Relaxed structures: AlAs/AlP on AlAs0.25P0.75(001)

Each layer is strained to the substrate's lattice, and an alloy is one quasirandom cell.

A superlattice of the two layers (Al12As6P6), relaxed in r2SCAN:
24
Lattice="3.899 0 0 0 3.899 0 0 0 33.6677" pbc="T T T"
Al 0 0 0.706
As 1.949 0 2.159
Al 1.949 1.949 3.612
As 0 1.95 5.067
Al 0 0 6.52
As 1.949 0 7.973
Al 1.949 1.95 9.426
As 0 1.95 10.878
Al 0 0 12.329
As 1.949 0 13.779
Al 1.949 1.95 15.228
As 0 1.95 16.68
Al 0 0 18.13
P 1.949 0 19.483
Al 1.949 1.949 20.835
P 0 1.949 22.186
Al 0 0 23.538
P 1.95 0 24.89
Al 1.949 1.949 26.243
P 0 1.949 27.597
Al 0 0 28.951
P 1.95 0 30.306
Al 1.949 1.949 31.662
P 0 1.949 33.015
